Relaxed point defects in Ag2MgGeTe4 (I-42m)

Each is one defect in a periodic cell, named by the atoms that it adds and removes. Nearby atoms may have rearranged, and its site needn't be the most stable one. Unless it was free, the lattice is the bulk crystal's, which may come from another functional.

One Te vacancy (Ag12Ge6Mg6Te23, charge -2), loosely relaxed in r2SCAN+rVV10:
47
Lattice="3.1572 -9.4715 -6.3113 3.1572 9.4715 -6.3113 9.4715 -3.1572 6.3113" pbc="T T T"
Ag 6.143 -3.091 -9.324
Te 7.828 -4.816 -7.976
Te 11.041 -1.571 -7.97
Te 4.864 4.731 -7.905
Te 4.682 -1.554 -7.612
Ge 6.499 0.208 -6.588
Ge 6.318 -6.278 -6.395
Mg 9.381 -3.144 -6.332
Ge 12.48 -0.031 -6.208
Mg 3.276 3.175 -6.218
Ge 6.311 6.191 -6.077
Te 10.609 1.664 -5.128
Te 8.032 4.261 -5.071
Te 7.883 -7.645 -4.756
Te 11.14 -4.771 -4.797
Te 14.153 -1.711 -4.82
Te 7.743 -1.499 -4.818
Te 4.813 1.376 -4.764
Te 4.962 -4.741 -4.733
Te 4.55 7.89 -4.737
Ag 6.615 -9.721 -3.666
Ag 2.897 -6.041 -3.673
Ag 3.148 -0.155 -3.2
Ag 9.409 0.038 -3.245
Ag 12.343 2.65 -3.181
Ag 6.348 3.082 -3.203
Ag 9.19 6.027 -3.232
Ag 9.58 -6.212 -3.041
Ag 12.683 -3.243 -3.049
Ag 6.384 -3.052 -2.997
Te 11.124 -1.444 -1.654
Te 1.699 1.669 -1.654
Te 10.948 4.543 -1.616
Te 10.919 -8.051 -1.496
Te 8.086 -4.547 -1.451
Te 7.917 1.57 -1.505
Te 4.573 -1.712 -1.436
Ge 9.639 -2.937 -0.139
Ge 9.402 3.108 -0.001
Mg 12.509 -6.401 0.108
Mg 6.225 -0.037 0.054
Mg 7.705 -5.015 1.34
Te 10.737 -4.666 1.597
Te 7.931 -1.768 1.553
Te 10.933 1.667 1.561
Ag 9.396 -0.02 3.127
Mg 9.487 -3.146 6.155

One Te vacancy (Ag12Ge6Mg6Te23, charge -1, atomic moments summing to 0.6 μB), relaxed in r2SCAN+rVV10:
47
Lattice="3.1572 -9.4715 -6.3113 3.1572 9.4715 -6.3113 9.4715 -3.1572 6.3113" pbc="T T T"
Ag 6.17 -3.126 -9.35
Te 7.8 -4.836 -7.941
Te 11.024 -1.557 -7.931
Te 4.889 4.671 -7.858
Te 4.737 -1.522 -7.682
Ge 6.518 0.236 -6.586
Ge 6.287 -6.299 -6.384
Ge 12.551 -0.004 -6.35
Mg 9.359 -3.168 -6.295
Ge 6.344 6.256 -6.259
Mg 3.235 3.145 -6.169
Te 10.846 1.489 -4.962
Te 7.86 4.495 -4.964
Te 7.888 -7.653 -4.781
Te 11.136 -4.78 -4.799
Te 14.049 -1.616 -4.815
Te 7.714 -1.506 -4.825
Te 4.799 1.348 -4.765
Te 4.684 7.758 -4.757
Te 4.954 -4.727 -4.747
Ag 6.667 -9.737 -3.669
Ag 2.894 -6.01 -3.684
Ag 3.067 -0.099 -3.205
Ag 9.385 -0.074 -3.207
Ag 6.261 3.077 -3.203
Ag 9.272 6.12 -3.211
Ag 9.548 -6.203 -3.057
Ag 12.652 -3.239 -3.06
Ag 12.448 2.753 -3.091
Ag 6.406 -3.088 -3
Te 10.976 -8.005 -1.559
Te 11.093 -1.506 -1.596
Te 1.631 1.639 -1.593
Te 7.933 1.602 -1.583
Te 10.952 4.58 -1.591
Te 4.601 -1.657 -1.535
Te 8.034 -4.606 -1.426
Ge 9.589 -2.993 -0.11
Mg 6.26 0.002 0.007
Ge 9.389 3.11 -0.022
Mg 12.556 -6.342 0.077
Mg 7.601 -5.14 1.325
Te 7.918 -1.739 1.531
Te 10.923 1.681 1.548
Te 10.738 -4.692 1.591
Ag 9.429 -0.043 3.096
Mg 9.468 -3.167 6.276

One Ge vacancy (Ag12Ge5Mg6Te24, charge -4), relaxed in r2SCAN+rVV10:
47
Lattice="3.1572 -9.4715 -6.3113 3.1572 9.4715 -6.3113 9.4715 -3.1572 6.3113" pbc="T T T"
Mg 6.294 -0.021 -12.433
Ag 6.149 -3.113 -9.324
Te 7.803 -4.822 -7.845
Te 11.109 -1.501 -7.835
Te 4.821 4.814 -7.842
Te 4.917 -1.384 -7.683
Te 7.768 1.44 -7.715
Mg 3.234 -3.055 -6.443
Mg 9.403 3.063 -6.373
Ge 6.28 -6.288 -6.324
Ge 12.636 -0.019 -6.285
Mg 9.35 -3.088 -6.141
Mg 3.216 3.126 -6.132
Te 7.828 -7.849 -4.871
Te 7.691 -1.383 -4.923
Te 4.884 1.435 -4.936
Te 4.82 -4.784 -4.774
Te 11.14 -4.797 -4.786
Te 7.793 4.823 -4.759
Te 11.132 1.457 -4.725
Te 14.111 -1.451 -4.623
Te 4.847 7.774 -4.629
Ag 6.538 -3.153 -3.254
Ag 6.139 3.113 -3.256
Ag 9.462 -6.331 -3.218
Ag 9.455 -0.261 -3.238
Ag 3.221 0.206 -3.221
Ag 6.289 -9.31 -3.075
Ag 3.329 -6.342 -3.06
Ag 12.705 -3.297 -3.057
Ag 9.457 6.329 -3.148
Te 8.014 1.664 -1.764
Te 4.634 -1.718 -1.708
Te 10.968 -7.968 -1.538
Te 7.973 -4.718 -1.512
Te 11.031 -1.667 -1.502
Te 1.592 1.616 -1.485
Te 10.996 4.671 -1.513
Mg 6.311 0.008 -0.231
Ge 9.403 3.132 -0.056
Ge 9.483 -3.157 -0.031
Ge 3.159 -3.113 -0.006
Te 7.924 -1.629 1.475
Te 10.936 1.705 1.533
Te 10.979 -4.6 1.56
Ag 9.508 -6.309 3.142
Ag 9.464 -0.017 3.135

One Ge vacancy (Ag12Ge5Mg6Te24, charge -2), relaxed in r2SCAN+rVV10:
47
Lattice="3.1572 -9.4715 -6.3113 3.1572 9.4715 -6.3113 9.4715 -3.1572 6.3113" pbc="T T T"
Mg 6.312 -0.017 -12.471
Ag 6.071 -3.043 -9.363
Te 7.735 -4.783 -7.912
Te 11.072 -1.43 -7.882
Te 4.892 4.765 -7.86
Te 4.881 -1.402 -7.584
Te 7.691 1.369 -7.529
Ge 6.282 -6.307 -6.355
Mg 9.431 3.097 -6.397
Ge 12.635 -0.015 -6.284
Ge 6.315 6.336 -6.273
Mg 9.356 -3.075 -6.245
Mg 3.247 3.065 -6.234
Te 7.813 -7.835 -4.86
Te 7.706 -1.377 -4.894
Te 4.914 1.415 -4.869
Te 4.83 -4.825 -4.774
Te 11.143 -4.785 -4.817
Te 11.152 1.486 -4.736
Te 7.807 4.813 -4.743
Te 14.126 -1.454 -4.633
Te 4.846 7.795 -4.615
Ag 6.456 -3.115 -3.257
Ag 9.472 -6.311 -3.239
Ag 9.452 -0.177 -3.236
Ag 3.233 0.145 -3.192
Ag 6.168 3.133 -3.209
Ag 12.743 -3.336 -3.066
Ag 9.436 6.357 -3.133
Ag 6.206 -9.19 -3.045
Ag 3.426 -6.418 -3.028
Te 8.015 1.68 -1.712
Te 10.938 -7.984 -1.568
Te 7.977 -4.676 -1.577
Te 4.616 -1.725 -1.642
Te 11.017 -1.71 -1.579
Te 11.001 4.677 -1.55
Te 1.6 1.626 -1.542
Mg 6.322 -0.006 -0.174
Mg 12.644 -6.28 -0.101
Ge 9.445 3.15 -0.062
Ge 9.485 -3.176 -0.029
Te 7.956 -1.649 1.487
Te 10.979 1.679 1.49
Te 10.974 -4.621 1.565
Ag 9.469 0.02 3.117
Ag 9.537 -6.341 3.184

One Ge vacancy (Ag12Ge5Mg6Te24, charge -3, atomic moments summing to 0.7 μB), relaxed in r2SCAN+rVV10:
47
Lattice="3.1572 -9.4715 -6.3113 3.1572 9.4715 -6.3113 9.4715 -3.1572 6.3113" pbc="T T T"
Mg 6.304 -0.012 -12.453
Ag 6.109 -3.069 -9.347
Te 7.766 -4.798 -7.886
Te 11.091 -1.471 -7.854
Te 4.854 4.796 -7.853
Te 4.895 -1.391 -7.623
Te 7.729 1.409 -7.636
Mg 9.412 3.081 -6.39
Ge 6.284 -6.3 -6.343
Ge 12.63 -0.021 -6.278
Mg 9.349 -3.078 -6.194
Mg 3.234 3.095 -6.197
Te 7.825 -7.846 -4.871
Te 7.692 -1.379 -4.902
Te 4.896 1.428 -4.888
Te 4.829 -4.809 -4.781
Te 11.137 -4.79 -4.796
Te 7.801 4.821 -4.754
Te 11.137 1.476 -4.733
Te 14.12 -1.45 -4.624
Te 4.846 7.791 -4.622
Ag 6.5 -3.145 -3.255
Ag 9.467 -6.331 -3.224
Ag 9.45 -0.212 -3.238
Ag 3.227 0.164 -3.195
Ag 6.171 3.122 -3.222
Ag 6.258 -9.259 -3.061
Ag 12.725 -3.313 -3.06
Ag 9.45 6.345 -3.141
Ag 3.368 -6.365 -3.044
Te 4.628 -1.733 -1.677
Te 8.024 1.676 -1.729
Te 10.95 -7.986 -1.55
Te 7.979 -4.7 -1.543
Te 11.02 -1.69 -1.543
Te 1.596 1.622 -1.518
Te 11.002 4.68 -1.529
Mg 6.315 -0.001 -0.211
Mg 12.672 -6.251 -0.117
Ge 9.429 3.15 -0.051
Ge 9.486 -3.17 -0.028
Ge 3.154 -3.122 0.018
Te 7.937 -1.642 1.474
Te 10.962 1.689 1.511
Te 10.98 -4.613 1.564
Ag 9.46 -0.003 3.119
Ag 9.516 -6.322 3.161

One Ge vacancy (Ag12Ge5Mg6Te24, charge -1, atomic moments summing to 0.6 μB), relaxed in r2SCAN+rVV10:
47
Lattice="3.1572 -9.4715 -6.3113 3.1572 9.4715 -6.3113 9.4715 -3.1572 6.3113" pbc="T T T"
Mg 6.309 -0.009 -12.506
Ag 6.081 -3.045 -9.372
Ag 9.356 0.216 -9.31
Ag 6.53 3.058 -9.299
Te 7.717 -4.805 -7.913
Te 11.093 -1.444 -7.861
Te 4.884 4.799 -7.859
Te 4.916 -1.41 -7.557
Te 7.678 1.375 -7.48
Ge 6.285 -6.336 -6.335
Mg 9.382 -3.12 -6.262
Ge 12.64 -0.014 -6.267
Mg 3.207 3.097 -6.266
Te 4.93 1.435 -4.951
Te 7.745 -1.374 -4.927
Te 7.789 -7.849 -4.8
Te 11.148 -4.809 -4.795
Te 4.825 -4.86 -4.749
Te 11.161 1.507 -4.737
Te 7.79 4.844 -4.743
Te 14.128 -1.474 -4.631
Te 4.822 7.811 -4.621
Ag 6.434 -3.1 -3.295
Ag 9.474 -6.321 -3.212
Ag 9.462 -0.133 -3.24
Ag 3.248 0.132 -3.239
Ag 6.161 3.135 -3.24
Ag 9.445 6.355 -3.138
Ag 12.755 -3.357 -3.046
Te 7.987 1.68 -1.701
Te 10.942 -8.001 -1.561
Te 7.969 -4.648 -1.606
Te 4.642 -1.698 -1.646
Te 11.011 -1.722 -1.604
Te 1.631 1.62 -1.57
Te 10.992 4.672 -1.559
Mg 6.281 -6.335 -0.057
Mg 12.653 -6.301 -0.1
Mg 6.319 0.001 -0.125
Ge 9.443 3.15 -0.068
Ge 9.477 -3.168 -0.038
Ge 3.155 -3.105 0.03
Te 10.985 -4.617 1.539
Te 7.969 -1.656 1.497
Te 10.96 1.682 1.497
Ag 9.472 0.01 3.125
Ag 9.543 -6.317 3.175

One interstitial Te atom (Ag12Ge6Mg6Te25, charge -2), loosely relaxed in r2SCAN+rVV10:
49
Lattice="3.1572 -9.4715 -6.3113 3.1572 9.4715 -6.3113 9.4715 -3.1572 6.3113" pbc="T T T"
Ag 6.363 -3.167 -9.588
Te 4.882 -1.568 -7.859
Te 7.807 1.435 -7.922
Te 7.855 -4.712 -7.823
Te 10.986 -1.463 -7.664
Te 4.857 4.742 -7.748
Ge 6.367 -6.282 -6.311
Ge 6.285 0.02 -6.324
Mg 3.244 -3.105 -6.148
Mg 9.382 -3.104 -6.078
Te 7.931 -7.945 -5.023
Te 14.297 -1.371 -4.911
Te 11.239 -4.788 -4.763
Te 4.759 1.525 -4.824
Te 11.205 1.704 -4.824
Te 7.827 4.839 -4.812
Te 4.852 7.88 -4.816
Te 4.914 -4.794 -4.735
Te 7.74 -1.344 -4.62
Ag 9.504 -6.424 -3.425
Ag 13.039 -3.24 -3.405
Ag 9.657 0.122 -3.284
Ag 6.44 -9.42 -3.23
Ag 6.216 3.242 -3.233
Ag 3.219 -6.243 -3.138
Ag 6.398 -3.187 -3.05
Ag 3.138 0.07 -3.115
Ag 9.319 6.269 -2.985
Te 11.245 -1.684 -1.983
Te 8.039 1.786 -1.752
Te 8.042 -4.829 -1.688
Te 1.674 1.82 -1.652
Te 4.639 -1.677 -1.616
Te 11.041 4.634 -1.648
Te 10.891 -7.677 -1.348
Mg 6.568 -0.132 -0.277
Mg 6.291 -6.287 -0.187
Mg 12.48 -0.086 -0.133
Ge 9.486 3.203 -0.086
Ge 9.461 -9.375 0.012
Ge 3.184 -3.126 -0.007
Te 9.147 -1.48 0.117
Ge 8.513 -3.938 0.863
Te 11.067 -4.622 1.546
Te 10.95 1.693 1.49
Te 7.195 -0.888 2.286
Ag 9.74 -6.359 3.183
Ag 9.436 0.373 3.406
Mg 9.546 -3.108 6.142

One interstitial Te atom (Ag12Ge6Mg6Te25, charge -1, atomic moments summing to 0.6 μB), loosely relaxed in r2SCAN+rVV10:
49
Lattice="3.1572 -9.4715 -6.3113 3.1572 9.4715 -6.3113 9.4715 -3.1572 6.3113" pbc="T T T"
Ag 6.394 -3.117 -9.512
Te 4.87 -1.525 -7.858
Te 7.815 1.393 -7.931
Te 7.844 -4.737 -7.821
Te 4.902 4.768 -7.777
Te 11.093 -1.597 -7.725
Ge 6.267 -6.229 -6.345
Ge 6.317 -0.001 -6.296
Mg 3.177 -3.088 -6.244
Mg 9.406 -3.133 -6.1
Te 7.768 -7.839 -4.968
Te 14.292 -1.37 -4.86
Te 11.218 1.638 -4.855
Te 4.854 -4.733 -4.768
Te 4.818 1.5 -4.769
Te 7.823 4.839 -4.844
Te 4.877 7.877 -4.798
Te 11.207 -4.826 -4.717
Te 7.814 -1.357 -4.62
Ag 9.44 -6.426 -3.357
Ag 12.96 -3.208 -3.388
Ag 9.702 0.118 -3.189
Ag 6.248 3.274 -3.226
Ag 9.529 6.201 -3.178
Ag 6.472 -9.51 -3.149
Ag 3.27 -6.241 -3.122
Ag 6.432 -3.202 -3.096
Ag 3.118 0.038 -3.15
Te 11.293 -1.64 -1.831
Te 1.646 1.779 -1.664
Te 8.057 1.824 -1.737
Te 8.044 -4.791 -1.61
Te 4.659 -1.676 -1.649
Te 11.074 4.62 -1.592
Te 10.908 -7.806 -1.451
Mg 6.349 0.096 -0.291
Mg 6.277 -6.329 -0.187
Mg 0.077 0.047 -0.101
Mg 12.62 -0.033 -0.064
Ge 9.466 -9.451 -0.01
Ge 3.196 -3.095 -0.025
Te 8.986 -1.445 0.034
Ge 9.494 3.211 -0.045
Ge 8.499 -3.89 0.942
Te 11.025 -4.649 1.543
Te 11.023 1.733 1.493
Te 7.112 -0.823 2.202
Ag 9.685 -6.38 3.189
Ag 9.466 0.274 3.22

One interstitial Ag atom (Ag13Ge6Mg6Te24, charge +1), relaxed in r2SCAN+rVV10:
49
Lattice="3.1572 -9.4715 -6.3113 3.1572 9.4715 -6.3113 9.4715 -3.1572 6.3113" pbc="T T T"
Ag 6.461 -3.06 -9.29
Te 7.774 1.475 -7.869
Te 4.812 4.819 -7.867
Te 7.89 -4.842 -7.825
Te 4.801 -1.499 -7.799
Te 11.059 -1.435 -7.85
Mg 3.194 -9.407 -6.344
Ge 6.318 -6.308 -6.341
Mg 9.433 -3.082 -6.251
Ge 6.302 0.021 -6.285
Mg 9.466 3.093 -6.315
Mg 3.178 3.168 -6.293
Te 7.794 -7.81 -4.791
Te 4.866 -4.828 -4.765
Te 14.179 -1.415 -4.792
Te 7.838 4.845 -4.812
Te 4.81 7.818 -4.789
Te 11.1 -4.772 -4.719
Te 7.806 -1.408 -4.69
Te 4.751 1.439 -4.739
Te 11.105 1.433 -4.733
Ag 12.834 -3.222 -3.303
Ag 6.219 3.23 -3.347
Ag 6.279 -9.441 -3.205
Ag 9.492 -6.381 -3.171
Ag 6.36 -3.168 -3.174
Ag 12.597 3.102 -3.171
Ag 3.191 -6.269 -3.134
Ag 3.108 -0.051 -3.094
Ag 9.491 -0.009 -2.96
Ag 9.308 6.262 -3
Te 10.99 -8.041 -1.596
Te 7.963 -4.737 -1.6
Te 11.044 -1.837 -1.555
Te 4.655 -1.709 -1.579
Te 1.656 1.731 -1.627
Te 7.918 1.816 -1.575
Te 11.009 4.689 -1.585
Ge 9.458 -9.462 -0.015
Mg 12.612 -6.385 0.01
Ge 9.458 -3.315 -0.01
Ge 3.141 -3.148 -0.014
Mg 6.277 -0.012 -0.024
Ag 9.503 0.009 0.005
Ge 9.461 3.317 -0.004
Te 7.909 -1.819 1.549
Te 10.964 -4.715 1.581
Te 11.033 1.863 1.571
Ag 9.481 0.01 2.95

Te in place of one Ag atom (Ag11Ge6Mg6Te25, charge +3), relaxed in r2SCAN+rVV10:
48
Lattice="3.1572 -9.4715 -6.3113 3.1572 9.4715 -6.3113 9.4715 -3.1572 6.3113" pbc="T T T"
Ag 6.316 -3.222 -9.453
Te 6.335 3.158 -9.423
Te 7.802 -4.847 -7.854
Te 4.852 -1.527 -7.898
Te 11.136 -1.499 -7.887
Te 4.663 4.933 -7.798
Te 7.998 1.301 -7.707
Ge 6.363 -6.398 -6.361
Mg 9.469 -3.17 -6.315
Ge 6.227 -0.065 -6.239
Te 4.952 -4.664 -4.852
Te 11.168 -4.796 -4.775
Te 13.991 -1.584 -4.836
Te 4.797 7.74 -4.76
Te 7.838 -7.784 -4.738
Te 7.787 -1.521 -4.75
Te 11.115 1.439 -4.71
Te 4.846 1.508 -4.718
Te 7.793 4.823 -4.72
Ag 6.358 -9.53 -3.286
Ag 9.522 -6.285 -3.181
Ag 3.132 0.018 -3.183
Ag 12.598 -3.204 -3.073
Ag 9.409 -0.031 -3.136
Ag 6.338 3.161 -3.115
Ag 6.371 -3.119 -3.037
Te 10.978 -8.005 -1.606
Te 8.014 -4.686 -1.551
Te 10.919 -1.683 -1.564
Te 4.634 -1.619 -1.573
Te 1.651 1.686 -1.589
Te 7.99 1.673 -1.556
Te 10.958 4.669 -1.552
Ge 9.397 -9.376 -0.088
Mg 12.511 -6.236 -0.072
Mg 0.088 -0.048 -0.057
Ge 3.255 -3.105 0.038
Ge 9.434 -3.142 -0.001
Mg 6.338 0.008 0.002
Ge 9.469 3.163 -0.014
Mg 6.403 -6.228 0.106
Mg 12.523 -0.125 0.079
Te 10.937 -4.606 1.547
Te 7.977 -1.658 1.548
Te 10.965 1.691 1.533
Ag 9.399 -6.251 3.079
Ag 6.336 -3.148 3.136
Ag 9.489 0.004 3.097

Te in place of one Ag atom (Ag11Ge6Mg6Te25, charge +1), loosely relaxed in r2SCAN+rVV10:
48
Lattice="3.1572 -9.4715 -6.3113 3.1572 9.4715 -6.3113 9.4715 -3.1572 6.3113" pbc="T T T"
Ag 6.292 -3.243 -9.411
Te 7.827 -4.93 -7.916
Te 4.71 -1.573 -7.931
Te 11.092 -1.6 -7.944
Te 4.822 4.848 -7.772
Te 8.048 1.086 -7.443
Ge 6.247 -6.34 -6.397
Ge 12.491 -0.005 -6.4
Mg 9.436 -3.227 -6.327
Mg 15.588 -3.002 -6.236
Ge 6.151 -0.248 -6.204
Mg 9.374 3.319 -6.229
Te 4.919 -4.569 -4.966
Te 7.729 -7.733 -4.756
Te 11.265 -4.772 -4.806
Te 4.81 1.439 -4.751
Te 11.083 1.541 -4.806
Te 7.822 -1.559 -4.681
Te 14.175 -1.067 -4.744
Te 7.704 4.939 -4.675
Te 4.628 7.877 -4.74
Ag 12.916 -3.051 -3.4
Ag 6.324 -9.535 -3.264
Ag 9.48 -6.186 -3.313
Ag 3.077 0.005 -3.166
Ag 9.571 -0.033 -3.158
Ag 6.381 3.059 -3.183
Ag 6.337 -3.114 -2.995
Te 3.939 -6.034 -2.474
Te 10.792 -8.031 -1.721
Te 11.004 -1.825 -1.673
Te 1.563 1.64 -1.573
Te 8.014 1.595 -1.569
Te 11.066 4.573 -1.554
Te 7.98 -4.708 -1.542
Te 4.591 -1.607 -1.527
Mg 12.376 -6.367 -0.155
Ge 9.436 -3.153 -0.046
Mg 12.527 -0.176 -0.019
Mg 6.28 0.043 0.04
Ge 9.494 3.119 -0.047
Ge 3.104 -2.993 0.104
Te 10.932 -4.637 1.508
Te 7.971 -1.667 1.518
Te 10.991 1.628 1.495
Ag 9.522 -6.396 3.081
Ag 9.467 0.02 3.106
Ag 6.438 -3.219 3.183

Ag in place of one Te atom (Ag13Ge6Mg6Te23, charge +1), relaxed in r2SCAN+rVV10:
48
Lattice="3.1572 -9.4715 -6.3113 3.1572 9.4715 -6.3113 9.4715 -3.1572 6.3113" pbc="T T T"
Ag 6.204 -3.132 -9.4
Ag 7.031 0.518 -9.061
Te 7.768 -4.865 -7.932
Te 11.03 -1.492 -7.805
Te 4.956 4.794 -7.848
Te 4.589 -1.738 -7.702
Ge 6.295 -0.004 -6.671
Ge 6.325 -6.342 -6.342
Mg 9.363 -3.231 -6.287
Ge 12.58 -0.004 -6.292
Mg 3.17 3.199 -6.314
Mg 3.051 -3.316 -6.03
Te 4.867 1.446 -4.961
Te 7.691 -1.454 -4.925
Te 7.913 -7.703 -4.759
Te 11.1 -4.833 -4.767
Te 14.032 -1.64 -4.735
Te 11.114 1.426 -4.671
Te 7.685 4.854 -4.672
Te 4.685 7.858 -4.725
Te 4.965 -4.898 -4.622
Ag 6.571 -9.604 -3.441
Ag 3.04 -6.29 -3.383
Ag 3.225 0.06 -3.266
Ag 9.345 -0.121 -3.229
Ag 6.221 3.015 -3.187
Ag 6.35 -3.031 -3.116
Ag 12.648 3.066 -3.061
Ag 9.409 6.35 -3.133
Ag 9.553 -6.292 -3.006
Ag 12.594 -3.295 -3.025
Te 4.662 -1.555 -1.559
Te 10.995 -1.595 -1.588
Te 1.692 1.649 -1.592
Te 7.994 1.655 -1.616
Te 10.924 4.63 -1.586
Te 10.983 -8.045 -1.475
Te 8.056 -4.525 -1.545
Ge 3.216 -3.066 -0.009
Ge 9.558 -3.049 0.008
Mg 6.374 0.051 0.007
Ge 9.421 3.157 -0.015
Mg 6.902 -5.667 0.656
Te 10.94 1.687 1.517
Te 10.88 -4.612 1.647
Te 7.979 -1.66 1.573
Ag 9.495 0.008 3.147
Mg 9.438 -3.127 6.222

Ag in place of one Te atom (Ag13Ge6Mg6Te23, charge -1), loosely relaxed in r2SCAN+rVV10:
48
Lattice="3.1572 -9.4715 -6.3113 3.1572 9.4715 -6.3113 9.4715 -3.1572 6.3113" pbc="T T T"
Mg 6.311 0.022 -12.521
Ag 6.243 -3.155 -9.474
Ag 7.82 1.465 -7.975
Te 7.822 -4.814 -7.934
Te 4.92 4.744 -7.858
Te 4.724 -1.636 -7.791
Te 10.979 -1.414 -7.833
Ge 6.313 -6.276 -6.386
Ge 6.357 0.046 -6.447
Mg 9.374 -3.155 -6.262
Ge 12.616 -0.005 -6.288
Mg 3.204 3.123 -6.263
Ge 6.335 6.318 -6.277
Te 7.909 -7.696 -4.868
Te 11.162 -4.769 -4.807
Te 4.935 -4.744 -4.776
Te 11.058 1.488 -4.812
Te 7.834 4.756 -4.826
Te 7.752 -1.512 -4.738
Te 4.777 1.419 -4.748
Te 4.852 7.826 -4.672
Te 14.122 -1.479 -4.635
Ag 6.443 -9.32 -3.289
Ag 3.298 -6.247 -3.252
Ag 9.572 -6.295 -3.161
Ag 9.496 -0.091 -3.173
Ag 6.285 3.121 -3.222
Ag 12.656 -3.224 -3.074
Ag 3.111 -0.013 -3.108
Ag 12.578 3.022 -3.084
Ag 9.312 6.328 -3.085
Ag 6.394 -3.163 -3.027
Te 8.022 1.678 -1.635
Te 10.979 4.696 -1.557
Te 10.99 -7.996 -1.531
Te 8.077 -4.675 -1.518
Te 4.644 -1.666 -1.546
Te 10.996 -1.67 -1.503
Te 1.604 1.671 -1.537
Mg 6.26 -6.383 -0.271
Mg 6.369 0.018 -0.062
Ge 9.477 -3.135 0.049
Ge 9.462 3.186 -0.042
Mg 12.549 -6.332 0.082
Te 10.958 1.675 1.488
Te 10.88 -4.668 1.647
Te 7.908 -1.687 1.582
Ag 9.457 0.011 3.094

Ag in place of one Te atom (Ag13Ge6Mg6Te23, charge -3), relaxed in r2SCAN+rVV10:
48
Lattice="3.1572 -9.4715 -6.3113 3.1572 9.4715 -6.3113 9.4715 -3.1572 6.3113" pbc="T T T"
Mg 6.341 0.055 -12.502
Ag 6.292 -2.839 -9.46
Ag 6.4 0.161 -9.132
Ag 9.143 0.875 -8.906
Ag 7.221 2.824 -8.747
Te 10.875 -1.308 -8.069
Te 7.789 -4.744 -7.955
Te 5.069 4.581 -8.041
Te 4.572 -1.744 -7.576
Ge 6.338 0.056 -6.45
Ge 6.312 -6.259 -6.364
Mg 9.436 -3.068 -6.386
Mg 3.284 3.165 -6.358
Ge 12.482 -0.059 -6.294
Ge 6.32 6.183 -6.182
Te 10.918 1.595 -4.903
Te 8.036 4.549 -4.907
Te 7.775 -7.75 -4.774
Te 11.253 -4.655 -4.842
Te 7.784 -1.528 -4.764
Te 4.769 -4.945 -4.697
Te 4.788 1.482 -4.721
Te 14.336 -1.335 -4.647
Te 4.964 8.138 -4.58
Ag 9.541 -6.177 -3.339
Ag 6.293 -3.216 -3.181
Ag 9.498 -0.043 -3.172
Ag 6.345 3.189 -3.174
Ag 12.921 -3.161 -3.115
Ag 3.18 -0.053 -3.086
Ag 12.601 2.925 -3.116
Ag 9.322 6.296 -3.146
Te 10.824 -7.993 -1.614
Te 8.034 -4.659 -1.571
Te 11.062 -1.663 -1.568
Te 1.632 1.7 -1.589
Te 11.035 4.679 -1.574
Te 4.676 -1.728 -1.492
Te 7.989 1.651 -1.534
Mg 6.152 -6.595 -0.556
Ge 9.488 -3.141 -0.022
Mg 6.289 -0.007 0.017
Ge 9.51 3.195 -0.035
Mg 12.352 -6.547 0.177
Te 11.086 1.762 1.505
Te 7.977 -1.662 1.576
Te 10.869 -4.656 1.652
Ag 9.492 0.12 3.088

Ag in place of one Te atom (Ag13Ge6Mg6Te23, charge -2, atomic moments summing to 0.5 μB), loosely relaxed in r2SCAN+rVV10:
48
Lattice="3.1572 -9.4715 -6.3113 3.1572 9.4715 -6.3113 9.4715 -3.1572 6.3113" pbc="T T T"
Mg 6.352 0.038 -12.465
Ag 6.278 -2.905 -9.455
Ag 6.374 0.043 -9.085
Ag 9.092 0.784 -9
Ag 7.111 2.72 -8.873
Te 10.896 -1.3 -8.056
Te 5.075 4.612 -8.039
Te 7.785 -4.764 -7.927
Te 4.628 -1.71 -7.546
Mg 9.447 -3.066 -6.391
Ge 6.367 0.107 -6.406
Mg 3.244 3.171 -6.383
Ge 6.333 -6.28 -6.336
Ge 12.521 -0.047 -6.291
Ge 6.326 6.236 -6.259
Te 10.921 1.601 -4.939
Te 7.964 4.616 -4.941
Te 11.248 -4.656 -4.834
Te 7.8 -1.494 -4.776
Te 7.786 -7.763 -4.728
Te 4.817 -4.945 -4.655
Te 4.767 1.504 -4.735
Te 14.355 -1.353 -4.578
Te 4.99 8.037 -4.592
Ag 9.568 -6.195 -3.306
Ag 6.317 -3.169 -3.198
Ag 9.5 -0.002 -3.178
Ag 6.337 3.197 -3.199
Ag 9.329 6.302 -3.155
Ag 12.888 -3.174 -3.091
Ag 3.161 -0.026 -3.093
Ag 12.591 2.946 -3.141
Te 10.876 -7.979 -1.594
Te 8.027 -4.645 -1.603
Te 11.016 -1.685 -1.576
Te 1.634 1.695 -1.55
Te 11.032 4.692 -1.571
Te 4.689 -1.687 -1.514
Te 7.98 1.677 -1.548
Mg 6.122 -6.546 -0.564
Ge 9.472 -3.151 -0.008
Mg 6.315 0.01 0.036
Ge 9.5 3.209 -0.039
Mg 12.39 -6.553 0.221
Te 11.066 1.756 1.495
Te 10.884 -4.648 1.648
Te 7.987 -1.664 1.586
Ag 9.509 0.104 3.103
